Relaxed crystal structures

Ti3Se (Pm-3n), relaxed in r2SCAN:
{"group": "Pm-3n", "cell": {"a": 5.007}, "sites": [["Se", "2a", 0, 0, 0], ["Ti", "6c", 0.25, 0, 0.5]]}

Ti2Se (P4/nmm), relaxed in r2SCAN:
{"group": "P4/nmm", "origin": 2, "cell": {"a": 3.384, "c": 9.972}, "sites": [["Ti", "2c", 0.25, 0.25, 0.0733], ["Ti", "2c", 0.25, 0.25, 0.7576], ["Se", "2c", 0.25, 0.25, 0.3428]]}

Ti3NbSe2 (P4mm), relaxed in r2SCAN:
{"group": "P4mm", "cell": {"a": 3.387, "c": 10}, "sites": [["Nb", "1a", 0, 0, 0.0675], ["Ti", "1b", 0.5, 0.5, 0.2368], ["Se", "1a", 0, 0, 0.3425], ["Ti", "1b", 0.5, 0.5, 0.9219], ["Ti", "1a", 0, 0, 0.7533], ["Se", "1b", 0.5, 0.5, 0.653]]}
